Relaxed structures from a DFT study of CH3CH2CH2C adsorbed on Si-terminated Mo3Si(110)

They can include metastable forms and reference structures, such as a clean host or a free molecule. Learned potentials proposed many of the starting structures, and made any amorphous part.

A slab (C4H7Mo48Si24), relaxed in rev-vdW-DF2 with the first 32 atoms held:
83
Lattice="11.9807 0 0 -3.9936 11.2955 0 0 0 25" pbc="T T F"
Si 5.99 0 6
Si 9.984 1.412 6
Si 1.997 2.824 6
Si 5.99 4.236 6
Si -1.997 5.648 6
Si 1.997 7.06 6
Si 5.99 8.472 6
Si -1.997 9.884 6
Mo 0.499 0.706 6.865
Mo 3.494 0.706 6.865
Mo -0.499 3.53 6.865
Mo 8.486 3.53 6.865
Mo 4.493 6.354 6.865
Mo 7.488 6.354 6.865
Mo 0.499 9.178 6.865
Mo 3.494 9.178 6.865
Mo 7.987 0.706 7.729
Mo 5.99 2.118 7.729
Mo 3.994 3.53 7.729
Mo 1.997 4.942 7.729
Mo 0 6.354 7.729
Mo -1.997 7.766 7.729
Mo 7.987 9.178 7.729
Mo 5.99 10.589 7.729
Mo 1.498 2.118 8.594
Mo 10.483 2.118 8.594
Mo 6.489 4.942 8.594
Mo 9.485 4.942 8.594
Mo 2.496 7.766 8.594
Mo 5.491 7.766 8.594
Mo -1.498 10.589 8.594
Mo 1.498 10.589 8.594
Si 0.009 0.013 9.438
Si 3.985 1.402 9.438
Si 7.991 2.832 9.434
Si -0.006 4.225 9.437
Si 4.007 5.661 9.443
Si 7.974 7.047 9.441
Si 0.013 8.479 9.427
Si 3.983 9.88 9.438
Mo 9.432 0.634 10.335
Mo 6.542 0.787 10.319
Mo 5.439 3.444 10.319
Mo 2.557 3.614 10.319
Mo 1.44 6.268 10.323
Mo -1.436 6.442 10.316
Mo -2.563 9.091 10.315
Mo 6.534 9.262 10.318
Mo 9.988 3.528 11.135
Mo -0.016 10.568 11.131
Mo 2.001 0.708 11.162
Mo 0.021 2.134 11.159
Mo 7.99 4.946 11.171
Mo 5.99 6.352 11.17
Mo 3.998 7.763 11.176
Mo 2.006 9.177 11.16
Mo 4.458 2.042 12.109
Mo 7.609 2.179 12.14
Mo 0.456 4.873 12.11
Mo 3.556 5.006 12.108
Mo 8.439 7.706 12.109
Mo -0.453 7.825 12.105
Mo 4.41 10.566 12.144
Mo 7.559 10.643 12.087
Si 5.952 0.043 12.677
Si 10.042 1.359 12.735
Si 2.064 2.892 12.694
Si 5.973 4.151 12.704
Si -1.948 5.703 12.684
Si 1.954 6.99 12.691
Si 6.028 8.555 12.703
Si -2.028 9.815 12.688
C 8.415 0.928 13.638
H 9.949 3.133 14.874
C 8.23 0.805 15.131
H 7.243 0.339 15.317
H 8.978 0.103 15.548
H 7.531 2.819 15.486
C 8.292 2.136 15.903
C 9.661 2.812 15.888
H 10.445 2.134 16.262
H 9.663 3.711 16.522
H 7.997 1.932 16.946

A slab (C4H7Mo48Si24), relaxed in rev-vdW-DF2 with the first 32 atoms held:
83
Lattice="11.9807 0 0 -3.9936 11.2955 0 0 0 25" pbc="T T F"
Si 5.99 0 6
Si 9.984 1.412 6
Si 1.997 2.824 6
Si 5.99 4.236 6
Si -1.997 5.648 6
Si 1.997 7.06 6
Si 5.99 8.472 6
Si -1.997 9.884 6
Mo 0.499 0.706 6.865
Mo 3.494 0.706 6.865
Mo -0.499 3.53 6.865
Mo 8.486 3.53 6.865
Mo 4.493 6.354 6.865
Mo 7.488 6.354 6.865
Mo 0.499 9.178 6.865
Mo 3.494 9.178 6.865
Mo 7.987 0.706 7.729
Mo 5.99 2.118 7.729
Mo 3.994 3.53 7.729
Mo 1.997 4.942 7.729
Mo 0 6.354 7.729
Mo -1.997 7.766 7.729
Mo 7.987 9.178 7.729
Mo 5.99 10.589 7.729
Mo 1.498 2.118 8.594
Mo 10.483 2.118 8.594
Mo 6.489 4.942 8.594
Mo 9.485 4.942 8.594
Mo 2.496 7.766 8.594
Mo 5.491 7.766 8.594
Mo -1.498 10.589 8.594
Mo 1.498 10.589 8.594
Si 0 0.011 9.438
Si 3.986 1.395 9.443
Si 7.994 2.836 9.438
Si -0.002 4.222 9.427
Si 4.002 5.657 9.437
Si 7.978 7.046 9.438
Si 0.008 8.488 9.441
Si 3.987 9.877 9.434
Mo 9.426 0.629 10.319
Mo 6.554 0.783 10.319
Mo 5.432 3.444 10.319
Mo 2.558 3.613 10.323
Mo 1.435 6.267 10.316
Mo -1.438 6.446 10.316
Mo -2.561 9.108 10.317
Mo 6.54 9.251 10.334
Mo 9.999 3.552 11.131
Mo 3.996 7.762 11.136
Mo 2.002 0.703 11.176
Mo 0.004 2.109 11.16
Mo 7.987 4.936 11.162
Mo 5.982 6.328 11.159
Mo 1.994 9.173 11.171
Mo 0.002 10.59 11.17
Mo 4.453 2.038 12.108
Mo 7.548 2.175 12.11
Mo 0.459 4.878 12.104
Mo 3.545 5.006 12.11
Mo 8.46 7.681 12.086
Mo -0.459 7.83 12.109
Mo 4.476 10.454 12.141
Mo 7.483 10.675 12.143
Si 6.064 0.044 12.704
Si 9.931 1.433 12.677
Si 2.048 2.888 12.692
Si 5.949 4.149 12.694
Si -1.943 5.7 12.689
Si 1.962 6.996 12.685
Si 6.061 8.434 12.732
Si -2.063 9.821 12.702
C 5.927 10.109 13.637
H 4.443 7.87 14.888
C 5.982 10.32 15.131
H 10.061 0.112 15.321
H 6.906 9.87 15.543
H 3.852 10.242 15.485
C 4.634 8.262 15.9
C 4.765 9.784 15.905
H 5.549 7.781 16.28
H 3.795 7.938 16.533
H 4.847 10.139 16.947

A slab (C4H7Mo48Si24), relaxed in rev-vdW-DF2 with the first 32 atoms held:
83
Lattice="11.9807 0 0 -3.9936 11.2955 0 0 0 25" pbc="T T F"
Si 5.99 0 6
Si 9.984 1.412 6
Si 1.997 2.824 6
Si 5.99 4.236 6
Si -1.997 5.648 6
Si 1.997 7.06 6
Si 5.99 8.472 6
Si -1.997 9.884 6
Mo 0.499 0.706 6.865
Mo 3.494 0.706 6.865
Mo -0.499 3.53 6.865
Mo 8.486 3.53 6.865
Mo 4.493 6.354 6.865
Mo 7.488 6.354 6.865
Mo 0.499 9.178 6.865
Mo 3.494 9.178 6.865
Mo 7.987 0.706 7.729
Mo 5.99 2.118 7.729
Mo 3.994 3.53 7.729
Mo 1.997 4.942 7.729
Mo 0 6.354 7.729
Mo -1.997 7.766 7.729
Mo 7.987 9.178 7.729
Mo 5.99 10.589 7.729
Mo 1.498 2.118 8.594
Mo 10.483 2.118 8.594
Mo 6.489 4.942 8.594
Mo 9.485 4.942 8.594
Mo 2.496 7.766 8.594
Mo 5.491 7.766 8.594
Mo -1.498 10.589 8.594
Mo 1.498 10.589 8.594
Si 0.006 0.006 9.435
Si 3.986 1.396 9.439
Si 7.996 2.837 9.438
Si -0.008 4.226 9.437
Si 3.996 5.662 9.427
Si 7.98 7.048 9.438
Si 0.007 8.488 9.442
Si 3.994 9.872 9.438
Mo 9.434 0.634 10.334
Mo 6.554 0.777 10.318
Mo 5.431 3.438 10.316
Mo 2.558 3.617 10.316
Mo 1.436 6.271 10.323
Mo -1.438 6.439 10.319
Mo -2.561 9.1 10.317
Mo 6.551 9.256 10.322
Mo -0.003 2.121 11.139
Mo 5.975 6.331 11.133
Mo 2.001 0.711 11.166
Mo 9.992 3.556 11.159
Mo 7.987 4.946 11.161
Mo 3.99 7.773 11.16
Mo 1.991 9.178 11.174
Mo -0.001 10.589 11.168
Mo 4.452 2.053 12.108
Mo 7.512 2.203 12.087
Mo 0.448 4.877 12.109
Mo 3.535 5.006 12.105
Mo 8.426 7.709 12.11
Mo -0.459 7.844 12.107
Mo 4.491 10.499 12.138
Mo 7.507 10.728 12.148
Si 6.053 0.061 12.701
Si 9.908 1.442 12.732
Si 2.034 2.888 12.684
Si 5.936 4.183 12.689
Si -1.956 5.734 12.693
Si 1.946 6.995 12.691
Si 6.044 8.455 12.679
Si -2.066 9.837 12.697
C 6.045 11.042 13.63
H 0.477 0.776 14.699
C 5.922 10.858 15.126
H 6.291 9.846 15.382
H 4.858 10.88 15.424
C 0.213 0.568 15.749
H 10.294 1.609 15.716
C 10.685 0.604 15.958
H -3.367 10.874 16.003
H 0.72 1.32 16.372
H 10.449 0.429 17.022

A slab (C4H7Mo48Si24), relaxed in rev-vdW-DF2 with the first 32 atoms held:
83
Lattice="11.9807 0 0 -3.9936 11.2955 0 0 0 25" pbc="T T F"
Si 5.99 0 6
Si 9.984 1.412 6
Si 1.997 2.824 6
Si 5.99 4.236 6
Si -1.997 5.648 6
Si 1.997 7.06 6
Si 5.99 8.472 6
Si -1.997 9.884 6
Mo 0.499 0.706 6.865
Mo 3.494 0.706 6.865
Mo -0.499 3.53 6.865
Mo 8.486 3.53 6.865
Mo 4.493 6.354 6.865
Mo 7.488 6.354 6.865
Mo 0.499 9.178 6.865
Mo 3.494 9.178 6.865
Mo 7.987 0.706 7.729
Mo 5.99 2.118 7.729
Mo 3.994 3.53 7.729
Mo 1.997 4.942 7.729
Mo 0 6.354 7.729
Mo -1.997 7.766 7.729
Mo 7.987 9.178 7.729
Mo 5.99 10.589 7.729
Mo 1.498 2.118 8.594
Mo 10.483 2.118 8.594
Mo 6.489 4.942 8.594
Mo 9.485 4.942 8.594
Mo 2.496 7.766 8.594
Mo 5.491 7.766 8.594
Mo -1.498 10.589 8.594
Mo 1.498 10.589 8.594
Si 0.009 0.013 9.438
Si 3.985 1.403 9.437
Si 7.99 2.838 9.427
Si -0.006 4.224 9.438
Si 4.001 5.665 9.443
Si 7.987 7.049 9.438
Si 0.007 8.478 9.434
Si 3.986 9.867 9.441
Mo 9.425 0.614 10.315
Mo 6.552 0.793 10.316
Mo 5.429 3.447 10.323
Mo 2.556 3.615 10.319
Mo 1.434 6.276 10.319
Mo -1.438 6.43 10.319
Mo -2.546 9.104 10.335
Mo 6.555 9.248 10.318
Mo 9.969 3.507 11.131
Mo -0.002 10.592 11.135
Mo 2.005 0.731 11.16
Mo 0.001 2.123 11.162
Mo 7.984 4.95 11.16
Mo 5.986 6.357 11.176
Mo 3.992 7.765 11.17
Mo 2 9.182 11.171
Mo 4.442 2.054 12.11
Mo 7.529 2.182 12.105
Mo 0.439 4.884 12.109
Mo 3.534 5.021 12.108
Mo 8.492 7.68 12.145
Mo -0.482 7.9 12.14
Mo 4.453 10.525 12.109
Mo 7.515 10.674 12.087
Si 6.026 0.064 12.684
Si 9.931 1.359 12.688
Si 2.039 2.91 12.694
Si 5.939 4.172 12.692
Si -1.943 5.626 12.677
Si 1.923 7.015 12.704
Si 6.056 8.534 12.703
Si -2.065 9.92 12.736
C -1.928 8.242 13.638
H -0.292 10.373 14.857
C -1.979 8.025 15.132
H -2.114 6.942 15.317
H 0.153 7.981 15.482
H -2.877 8.516 15.554
C -0.73 8.497 15.898
C -0.507 10.007 15.874
H -1.393 10.548 16.245
H 0.349 10.289 16.505
H -0.831 8.159 16.943

A slab (C4H7Mo48Si24), relaxed in rev-vdW-DF2 with the first 32 atoms held:
83
Lattice="11.9807 0 0 -3.9936 11.2955 0 0 0 25" pbc="T T F"
Si 5.99 0 6
Si 9.984 1.412 6
Si 1.997 2.824 6
Si 5.99 4.236 6
Si -1.997 5.648 6
Si 1.997 7.06 6
Si 5.99 8.472 6
Si -1.997 9.884 6
Mo 0.499 0.706 6.865
Mo 3.494 0.706 6.865
Mo -0.499 3.53 6.865
Mo 8.486 3.53 6.865
Mo 4.493 6.354 6.865
Mo 7.488 6.354 6.865
Mo 0.499 9.178 6.865
Mo 3.494 9.178 6.865
Mo 7.987 0.706 7.729
Mo 5.99 2.118 7.729
Mo 3.994 3.53 7.729
Mo 1.997 4.942 7.729
Mo 0 6.354 7.729
Mo -1.997 7.766 7.729
Mo 7.987 9.178 7.729
Mo 5.99 10.589 7.729
Mo 1.498 2.118 8.594
Mo 10.483 2.118 8.594
Mo 6.489 4.942 8.594
Mo 9.485 4.942 8.594
Mo 2.496 7.766 8.594
Mo 5.491 7.766 8.594
Mo -1.498 10.589 8.594
Mo 1.498 10.589 8.594
Si 0.006 0.012 9.438
Si 3.991 1.398 9.427
Si 7.995 2.833 9.437
Si -0.009 4.223 9.438
Si 4.001 5.664 9.44
Si 7.981 7.053 9.432
Si 0 8.482 9.437
Si 3.986 9.867 9.442
Mo 9.425 0.621 10.319
Mo 6.551 0.789 10.323
Mo 5.428 3.443 10.316
Mo 2.555 3.622 10.316
Mo 1.432 6.284 10.318
Mo -1.446 6.426 10.335
Mo -2.555 9.101 10.32
Mo 6.553 9.256 10.319
Mo 2.011 0.729 11.132
Mo 7.989 4.939 11.138
Mo -0.001 2.113 11.161
Mo 9.975 3.505 11.16
Mo 5.985 6.348 11.169
Mo 3.994 7.766 11.169
Mo 2.001 9.176 11.175
Mo 0.002 10.581 11.16
Mo 4.452 2.054 12.105
Mo 7.539 2.183 12.109
Mo 0.471 4.858 12.087
Mo 3.534 5.007 12.109
Mo 8.464 7.63 12.13
Mo -0.5 7.858 12.145
Mo 4.453 10.511 12.107
Mo 7.548 10.647 12.111
Si 6.041 0.064 12.691
Si 9.942 1.325 12.693
Si 2.05 2.878 12.688
Si 5.953 4.171 12.684
Si -1.929 5.622 12.736
Si 1.931 6.999 12.703
Si 6.061 8.516 12.703
Si -2.051 9.901 12.681
C -2.049 7.325 13.625
C -2.054 7.499 15.122
H -2.138 8.581 15.349
H 7.826 7.072 15.367
H 8.877 5.673 15.61
H -1.086 7.176 15.551
C 8.781 6.754 15.822
C 8.758 6.993 17.328
H 8.627 8.062 17.557
H 7.934 6.445 17.807
H -2.284 6.663 17.798
